Relaxed structures: amorphous Si40Zr32Y28 oxynitride with 49% N

A learned potential made each cell by melting and quenching, and DFT then relaxed it at 0 K.

A cell of the glass, with its volume free (N29O31Si16Y11Zr13), relaxed in r2SCAN+rVV10:
100
Lattice="10.9333 0 0 0 10.9333 0 0 0 10.9333" pbc="T T T"
O 10.06 3.674 0.097
O 6.654 3.829 0.449
Si 7.776 8.063 0.374
O 2.194 5.111 0.507
Zr 0.242 5.461 0.457
N 7.687 6.323 0.535
N 1.764 2.242 0.878
O 9.249 8.565 0.997
Zr 1.399 9.04 0.994
N 8.163 0.11 1.092
Y 8.426 2.311 1.089
Si 6.557 10.423 1.27
N 6.657 8.728 1.457
O 10.893 10.426 1.716
Y 4.932 7.394 1.769
O 3.077 8.499 1.84
Zr 2.675 3.551 1.917
Si 9.278 10.021 1.863
O 4.298 2.258 1.96
N 10.512 5.463 2.374
O 2.919 0.101 2.511
Zr 8.071 5.798 2.54
N 5.828 0.23 2.607
O 0.642 8.033 2.664
Si 4.303 0.876 2.947
O 8.159 3.815 2.856
N 9.785 1.661 3.11
O 6.199 6.019 3.258
Si 10.768 6.831 3.404
Y 1.013 0.643 3.546
Zr 10.491 3.57 3.455
O 3.738 6.455 3.458
N 1.562 3.037 3.636
N 8.884 9.971 3.633
N 9.129 7.13 3.741
Y 2.521 8.16 4.067
Y 6.446 2.851 4.201
Si 9.061 0.691 4.336
N 4.544 4.068 4.346
Si 4.905 5.688 4.3
N 4.397 1.175 4.63
O 0.886 6.573 4.649
Si 8.7 8.511 4.624
Y 6.233 10.444 4.706
O 1.43 9.781 5.116
N 7.705 1.163 5.243
Zr 3.135 2.878 5.177
N 4.458 8.997 5.326
N 10.157 3.985 5.385
N 7.208 8.417 5.426
O 10.291 0.613 5.472
O 1.772 1.32 5.815
N 7.078 4.169 5.856
N 5.157 6.318 5.856
O 9.821 8.501 5.854
Si 5.62 7.944 6.001
Si 8.68 4.231 6.234
Y 3.233 10.656 6.22
Y 0.535 5.605 6.546
Zr 0.264 2.401 6.714
N 1.902 3.834 6.693
Zr 10.893 9.98 6.87
N 4.316 2.701 7.155
Zr 5.501 4.728 7.204
O 9.113 5.53 7.233
O 8.952 2.934 7.266
Zr 8.019 1.024 7.461
O 8.813 10.198 7.522
Y 8.291 8.031 7.616
O 5.985 8.111 7.635
N 6.124 0.344 7.661
O 1.78 9.611 7.759
O 10.899 0.856 8.039
Si 3.002 3.566 8.017
Si 4.896 1.424 8.207
O 1.364 6.557 8.308
O 10.388 8.414 8.431
O 0.037 3.573 8.519
N 3.758 5.026 8.453
N 3.821 0.091 8.602
O 2.417 2.505 9.123
Zr 9.143 4.162 9.073
N 6.783 4.725 9.065
Zr 5.527 9.533 9.093
Si 2.701 9.827 9.082
Si 0.226 7.267 9.235
N 3.695 8.516 9.497
N 8.094 2.311 9.618
N 5.192 2.253 9.659
O 10.047 6.08 9.681
Si 6.593 3.084 9.83
Zr 3.19 6.413 9.835
O 7.453 8.522 9.755
Y 0.535 1.924 9.996
O 1.861 10.485 10.367
Si 6.428 5.412 10.674
N 1.042 7.441 10.705
Y 3.632 1.178 10.894
N 4.925 6.097 10.92
O 5.561 10.627 10.88

A cell of the glass, with its volume free (N30O31Si16Y12Zr13), relaxed in r2SCAN+rVV10:
102
Lattice="10.9944 0 0 0 10.9944 0 0 0 10.9944" pbc="T T T"
Zr 5.828 6.173 0.244
N 3.814 6.917 0.371
O 7.047 7.924 0.425
N 9.545 3.511 0.54
N 2.876 9.556 0.655
Si 6.809 9.42 1.021
N 0.187 8.167 1.085
Y 9.756 1.143 1.222
N 5.688 1.406 1.218
O 7.808 5.51 1.235
O 2.858 1.502 1.393
Y 4.374 3.456 1.4
Si 0.774 6.532 1.378
Y 9.006 7.531 1.479
Zr 4.259 10.776 1.526
Si 9.163 4.624 1.745
O 8.316 9.726 1.691
N 10.417 5.752 2.057
Si 3.644 6.751 2.133
N 4.957 5.617 2.187
Zr 1.442 9.286 2.293
O 0.431 10.983 2.341
O 6.414 3.404 2.449
N 5.81 9.441 2.411
N 1.988 6.643 2.575
Si 6.529 1.807 2.689
O 2.624 3.599 2.811
N 8.162 1.403 2.942
O 10.841 2.46 2.957
Zr 1.648 1.614 3.111
O 3.003 10.712 3.252
O 8.718 4.351 3.361
N 4.057 7.763 3.522
Zr 6.334 5.019 3.586
Y 7.625 10.409 3.743
Si 5.64 8.313 3.761
N 6.937 7.154 3.933
N 5.567 1.192 3.99
O 1.025 8.691 4.215
Y 10.962 5.456 4.334
Zr 9.297 2.534 4.409
Si 3.077 3.747 4.395
N 4.76 4.087 4.621
N 2.463 2.193 4.942
Zr 2.491 7.398 4.936
Zr 4.32 10.928 4.919
O 2.276 5.056 5.004
O 9.447 7.003 5.022
N 5.808 9.401 5.133
Si 7.879 6.847 5.356
O 10.201 1.128 5.547
O 10.6 3.742 5.512
N 8.562 9.833 5.657
O 7.521 5.241 5.768
N 7.583 2.525 5.964
Zr 5.271 2.651 6.035
O 0.841 6.7 6.064
Y 10.66 8.659 6.059
Si 7.084 9.272 6.348
O 2.201 9.012 6.496
Y 0.8 2.243 6.646
N 4.556 0.8 6.713
N 3.811 7.026 6.761
N 7.229 7.587 6.758
Si 7.622 3.923 6.942
Y 8.667 0.646 7.124
O 3.535 3.429 7.268
Y 2.139 5.24 7.302
Zr 5.641 6.239 7.408
N 6.024 4.16 7.572
Si 3.06 8.276 7.693
N 6.978 10.128 7.812
O 10.696 0.756 8.14
O 0.802 3.803 8.201
O 8.674 3.909 8.165
O 10.045 8.527 8.159
Zr 5.172 10.963 8.452
O 2.032 7.417 8.838
N 3.881 9.243 8.784
Zr 4.545 3.366 9.075
O 3.513 5.407 9.117
Y 7.84 8.366 9.107
O 6.212 6.793 9.195
N 5.962 1.77 9.318
O 1.329 9.975 9.396
Si 0.148 0.172 9.594
Zr 0.051 8.137 9.89
N 3.477 0.59 9.977
Si 2.916 9.97 9.996
Y 7.741 3.526 10.131
Si 2.749 6.43 10.152
Y 0.437 3.833 10.275
O 9.331 7.243 10.32
O 10.025 10.255 10.336
O 2.848 3.177 10.519
N 0.742 1.451 10.574
N 5.629 4.27 10.622
N 6.203 10.286 10.713
Si 6.5 0.97 10.754
O 8.071 1.39 10.779
Si 2.416 1.597 10.785
N 1.206 5.998 10.772

A cell of the glass, with its volume free (N29O29Si16Y11Zr12), relaxed in r2SCAN+rVV10:
97
Lattice="10.7872 0 0 0 10.7872 0 0 0 10.7872" pbc="T T T"
O 5.751 10.356 0.079
N 7.88 3.726 0.241
Y 9.555 7.343 0.24
Y 9.998 2.162 0.397
O 1.053 3.588 0.377
O 0.366 8.726 0.631
Si 0.929 10.256 0.716
O 4.602 2.555 0.778
Si 4.762 5.993 0.767
O 0.529 6.17 0.838
N 7.9 0.786 0.971
O 5.064 7.625 0.975
Zr 2.047 7.53 1.127
O 8.006 6.242 1.318
N 2.528 9.77 1.331
N 3.175 5.505 1.366
Si 7.41 4.715 1.543
N 0.036 0.413 1.787
N 5.758 5.084 1.831
Y 5.748 0.887 1.91
Zr 0.818 4.599 2.151
O 10.351 3.015 2.443
Zr 4.152 3.771 2.364
O 9.193 8.378 2.534
Zr 8.839 10.365 2.454
Y 6.793 7.527 2.647
O 7.965 4.251 3.017
Si 2.669 10.128 3.003
N 6.765 9.867 3.135
O 2.84 0.973 3.205
O 1.717 7.343 3.172
O 5.531 2.541 3.322
Zr 0.721 1.615 3.375
N 2.068 3.462 3.415
O 10.401 5.478 3.759
N 4.033 9.439 3.826
O 9.471 0.583 4.056
O 5.365 6.747 4.152
Y 10.542 7.638 4.154
N 1.398 10.012 4.331
Si 5.664 9.815 4.414
Zr 8.697 4.865 4.707
O 8.162 6.913 4.71
Y 3.216 7.422 4.693
N 4.034 4.564 4.772
Si 2.615 3.653 4.991
N 5.29 0.443 5.301
Zr 5.238 2.545 5.325
Si 5.303 5.592 5.322
O 0.399 1.872 5.405
N 6.593 4.539 5.599
Zr 3.166 10.736 5.567
Zr 10.513 10.614 5.654
N 6.33 8.864 5.83
N 3.231 2.211 5.921
O 1.363 6.912 5.925
N 9.197 9.086 5.907
Si 7.882 7.99 6.002
O 8.632 3.239 6.12
N 1.642 4.073 6.372
N 3.505 8.955 6.512
N 4.885 6.55 6.705
Y 7.198 0.292 6.844
Si 0.939 5.58 6.792
Si 7.203 3.636 6.919
N 10.047 5.385 6.853
Si 5.014 8.322 6.921
N 6.269 2.261 7.145
Zr 10.44 2.779 7.126
O 9.471 0.878 7.182
Si 2.591 2.909 7.377
O 1.06 10.257 7.414
N 7.871 7.12 7.464
Si 9.411 6.569 8
N 1.422 2.002 8.146
Y 1.801 8.079 8.076
O 1.595 5.845 8.248
N 7.178 4.415 8.41
Zr 6.026 6.382 8.447
O 3.611 3.506 8.474
N 10.366 7.817 8.631
N 5.425 8.423 8.573
Si 1.609 0.423 8.731
Y 9.648 9.855 8.725
O 7.561 0.124 8.971
O 9.554 3.117 9.028
O 3.061 10.518 9.073
Si 8.441 4.226 9.531
O 9.131 5.722 9.467
Y 5.524 3.199 9.621
N 0.507 0.179 9.988
Y 2.458 4.922 9.983
N 4.951 5.399 9.96
N 2.824 7.609 10.017
Zr 4.226 9.079 10.123
Si 7.361 10.502 10.542
O 8.311 9.165 10.616

A cell of the glass, with its volume free (N29O31Si16Y11Zr13), relaxed in r2SCAN+rVV10:
100
Lattice="10.8957 0 0 0 10.8957 0 0 0 10.8957" pbc="T T T"
N 5.384 3.508 0.004
Y 1.539 5.226 0.233
O 8.488 8.134 0.309
N 2.411 2.737 0.595
N 3.678 10.058 0.713
N 5.775 1.142 0.753
O 2.449 7.235 0.804
Y 10.109 10.047 0.909
O 5.638 6.204 1.247
O 10.035 1.499 1.251
Zr 4.226 2.671 1.618
O 10.619 8.036 1.636
Y 4.543 8.02 1.681
O 7.853 4.985 1.769
Zr 9.066 6.729 1.774
N 6.318 9.639 1.891
O 1.552 0.151 2.142
Zr 1.124 2.23 2.08
N 10.892 4.158 2.074
Si 6.046 0.368 2.209
Y 8.816 3.138 2.238
Si 3.141 10.645 2.174
Y 1.364 7.642 2.781
N 4.445 0.747 2.907
O 7.366 1.232 2.865
O 2.044 5.562 3.135
O 3.07 9.262 3.212
O 4.777 3.872 3.251
Y 6.253 5.545 3.264
N 8.021 7.111 3.392
N 2.485 2.545 3.525
Si 0.546 4.87 3.498
N 9.275 10.276 3.574
O 10.497 6.237 3.652
O 5.183 7.489 3.713
Y 7.245 9.045 3.889
Si 8.606 0.868 4.031
O 9.652 2.103 4.008
N 0.801 8.943 4.541
Zr 3.154 4.383 4.643
Si 2.368 9.396 4.79
O 7.648 4.738 4.89
Si 10.217 9.67 4.916
Zr 4.069 1.486 4.982
N 0.745 4.179 5.025
Zr 9.066 6.48 5.216
O 7.617 0.867 5.311
Si 4.917 7.447 5.327
N 3.254 8.099 5.611
N 9.101 8.498 5.601
N 2.859 10.807 5.566
N 5.13 5.757 5.657
Y 0.926 1.884 5.96
N 5.932 8.704 5.956
O 10.558 10.886 5.995
N 3.295 3.008 6.059
Si 6.661 5.098 6.197
Si 0.854 4.915 6.556
N 2.39 5.654 6.616
N 5.223 0.841 6.705
O 7.575 6.376 6.741
Zr 4.318 9.789 6.88
N 10.412 5.909 7.006
Si 2.655 7.252 7.048
O 6.311 3.779 7.076
Zr 7.386 1.595 7.205
Zr 7.742 8.765 7.178
O 0.702 3.621 7.571
O 8.213 10.636 7.625
O 8.833 2.866 7.709
O 1.275 7.944 7.779
Y 4.13 4.411 7.884
O 1.128 1.104 8.076
N 3.914 7.748 8.08
Si 10.772 7.077 8.241
Y 10.453 10.457 8.326
Si 4.759 1.109 8.357
N 9.478 8.147 8.55
O 3.757 2.321 8.675
Zr 9.657 4.363 8.775
N 4.169 10.462 8.865
N 6.814 8.185 9.017
N 6.287 1.314 9.112
Si 5.275 7.414 9.07
O 5.435 5.809 9.193
Zr 1.748 2.606 9.316
O 2.506 4.509 9.377
O 0.256 6.146 9.54
Si 8.311 7.505 9.676
N 8.383 5.787 9.803
O 9.364 0.496 9.986
Y 2.551 8.867 10.014
N 10.691 3.115 10.068
O 0.616 9.751 10.193
O 4.789 8.174 10.435
Si 6.472 2.232 10.544
Zr 5.514 10.225 10.509
Si 9.526 1.989 10.603
N 8.05 2.834 10.81
Zr 6.634 5.083 10.834

A cell of the glass, with its volume free (N29O31Si16Y11Zr13), relaxed in r2SCAN+rVV10:
100
Lattice="10.8841 0 0 0 10.8841 0 0 0 10.8841" pbc="T T T"
O 5.147 9.831 0.021
O 2.331 8.142 0.096
N 2.88 2.7 0.282
Y 5.051 3.391 0.848
N 8.392 0.614 0.87
N 1.483 4.976 0.965
N 2.791 10.793 0.996
O 9.6 3.802 1.059
N 5.478 1.188 1.204
N 10.765 10.22 1.184
O 6.726 4.757 1.344
N 0.027 7.255 1.3
Si 4.5 10.706 1.299
Si 9.214 7.181 1.406
Y 0.699 2.854 1.69
N 8.449 8.711 1.657
Zr 1.452 9.067 1.713
Si 9.19 10.349 1.83
N 5.566 7.2 2.024
Si 0.93 6.07 2.124
Si 6.675 5.97 2.433
N 8.358 6.254 2.591
N 5.04 9.929 2.696
O 4.127 3.887 2.843
Y 6.778 0.871 3.039
Zr 8.941 3.998 2.96
O 2.014 7.004 2.953
Si 5.465 8.389 3.249
O 0.044 5.365 3.272
O 7.28 2.866 3.421
Si 8.31 8.726 3.397
N 8.709 10.434 3.51
N 10.353 2.697 3.562
O 2.185 2.375 3.831
Y 3.784 5.926 3.82
O 1.701 9.703 3.823
O 6.187 5.555 4.006
Si 3.72 2.877 4.068
N 6.859 8.477 4.206
O 4.278 8.068 4.417
N 4.856 1.694 4.545
N 9.397 8.006 4.504
Y 3.871 10.536 4.496
O 8.398 4.543 5.032
Y 0.407 6.748 5.112
O 10.771 0.38 5.209
Zr 0.555 2.417 5.203
Y 6.234 3.532 5.272
O 3.774 4.094 5.252
Zr 7.673 6.729 5.27
Si 1.128 10.19 5.281
Zr 9.329 9.816 5.641
O 0.297 4.602 5.724
O 2.619 6.487 5.807
O 2.272 0.237 5.895
Si 9.594 4.469 6.198
N 0.455 8.953 6.234
O 4.582 9.885 6.475
N 6.043 7.049 6.576
Zr 3.979 7.822 6.606
O 8.213 0.421 6.653
N 9.228 6.044 6.703
N 9.821 2.864 6.791
O 8.42 8.608 7.094
N 1.758 2.651 7.219
N 7.165 2.875 7.227
Zr 3.022 4.392 7.336
Y 3.571 1.134 7.424
Si 8.524 1.9 7.359
Y 6.551 9.763 7.619
N 4.501 3.155 7.836
O 4.191 6.013 7.94
Si 0.754 8.78 7.938
O 2.422 8.701 8.003
Si 5.685 6.671 8.241
O 5.763 0.842 8.43
Si 5.982 2.573 8.402
Zr 8.873 7.066 8.359
Zr 0.356 3.024 8.628
N 0.075 7.429 8.691
O 0.162 10.081 8.732
N 5.085 8.23 8.825
O 9.089 1.577 8.905
N 1.736 4.622 9.208
O 9.927 4.755 9.197
N 6.995 6.238 9.188
O 2.976 0.357 9.361
O 7.574 9.739 9.629
Zr 3.45 9.178 9.774
N 6.537 2.781 9.997
Zr 0.341 6.038 10.14
Zr 10.074 0.211 10.171
N 0.675 1.611 10.328
Y 8.046 4.432 10.384
Zr 6.756 0.722 10.501
Si 2.35 1.175 10.685
Si 2.624 4.352 10.686
O 8.891 6.707 10.732
O 4.054 5.053 10.758
Y 6.594 8.033 10.753

A cell of the glass, with its volume free (N30O31Si16Y12Zr13), relaxed in r2SCAN+rVV10:
102
Lattice="11.0726 0 0 0 11.0726 0 0 0 11.0726" pbc="T T T"
N 8.598 9.244 0.039
O 5.69 5.065 0.074
N 7.397 2.583 0.223
O 5.981 7.606 0.473
Si 5.435 9.15 0.596
N 0.546 5.583 0.796
O 8.866 6.374 0.869
O 4.704 2.63 1.015
N 10.195 3.11 1.287
Si 8.629 2.278 1.413
Y 10.33 8.237 1.377
Si 8.044 10.109 1.412
N 6.342 10.372 1.354
N 1.45 1.399 1.5
Zr 4.271 6.668 1.495
Y 2.373 10.266 1.61
Zr 6.163 3.833 1.744
N 4.177 8.898 1.726
N 8.665 0.626 1.763
O 3.38 4.705 1.895
Zr 9.566 5.148 2.158
Si 0.247 2.288 2.283
Zr 1.562 5.45 2.586
N 8.09 3.416 2.666
O 5.826 5.758 2.689
Y 3.303 2.557 2.806
N 8.683 9.251 2.801
O 0.658 9.695 2.871
O 3.736 0.371 3.014
N 2.726 7.058 2.951
O 10.845 6.609 3.107
O 1.101 3.434 3.208
O 10.523 1.455 3.45
Zr 5.231 10.265 3.386
O 5.519 2.709 3.529
Zr 8.751 0.129 3.785
N 8.584 5.717 3.998
Si 0.605 10.177 4.432
Zr 6.649 6.326 4.526
O 6.791 11.032 4.504
Zr 8.412 3.779 4.737
Y 9.601 7.765 4.722
Zr 2.778 7.666 4.809
O 1.351 0.463 4.927
O 3.801 3.834 4.906
N 4.328 9.281 5.035
O 10.139 10.146 4.985
Si 5.351 3.25 5.062
O 1.341 9.015 5.329
N 8.768 1.749 5.433
Zr 10.806 1.979 5.522
N 6.565 4.441 5.469
N 4.707 6.736 5.694
N 7.664 7.687 5.744
O 10.379 4.032 5.769
N 1.87 5.995 5.898
Si 4.848 8.338 6.384
N 5.45 2.367 6.482
Zr 3.607 5.166 6.455
Y 7.095 0.795 6.727
Y 2.687 10.585 6.66
O 10.417 7.153 6.797
Zr 0.296 5.438 7.015
N 2.819 1.803 7.207
N 0.059 1.375 7.384
Si 7.399 7.759 7.389
O 3.526 8.399 7.361
N 6.094 8.869 7.447
N 4.875 0.163 7.842
Si 4.406 1.81 7.763
Y 6.375 4.185 7.924
Si 1.445 2.158 8.044
O 1.168 3.806 8.125
O 6.968 6.369 8.119
O 4.282 5.112 8.325
O 1.618 9.721 8.311
O 7.362 2.253 8.439
O 8.443 8.348 8.623
Y 10.984 8.553 8.571
Si 5.668 10.009 8.641
N 9.888 10.531 8.932
Si 10.534 1.002 8.979
O 7.172 10.662 9.073
N 4.74 2.7 9.197
O 0.57 6.171 9.186
O 8.103 4.48 9.512
Y 3.038 8.551 9.511
Si 8.529 9.816 9.545
N 1.047 1.485 9.627
N 9.697 2.272 9.69
Si 8.159 2.841 9.753
N 4.965 9.602 10.097
Y 0.134 3.85 10.273
Zr 3.977 4.314 10.289
Y 7.421 6.514 10.343
Y 5.447 1.104 10.703
N 3.042 6.426 10.689
Si 1.305 6.621 10.715
O 2.303 3.261 10.833
N 0.944 8.317 10.805
O 3.233 0.51 10.97
Si 2.038 1.622 10.986
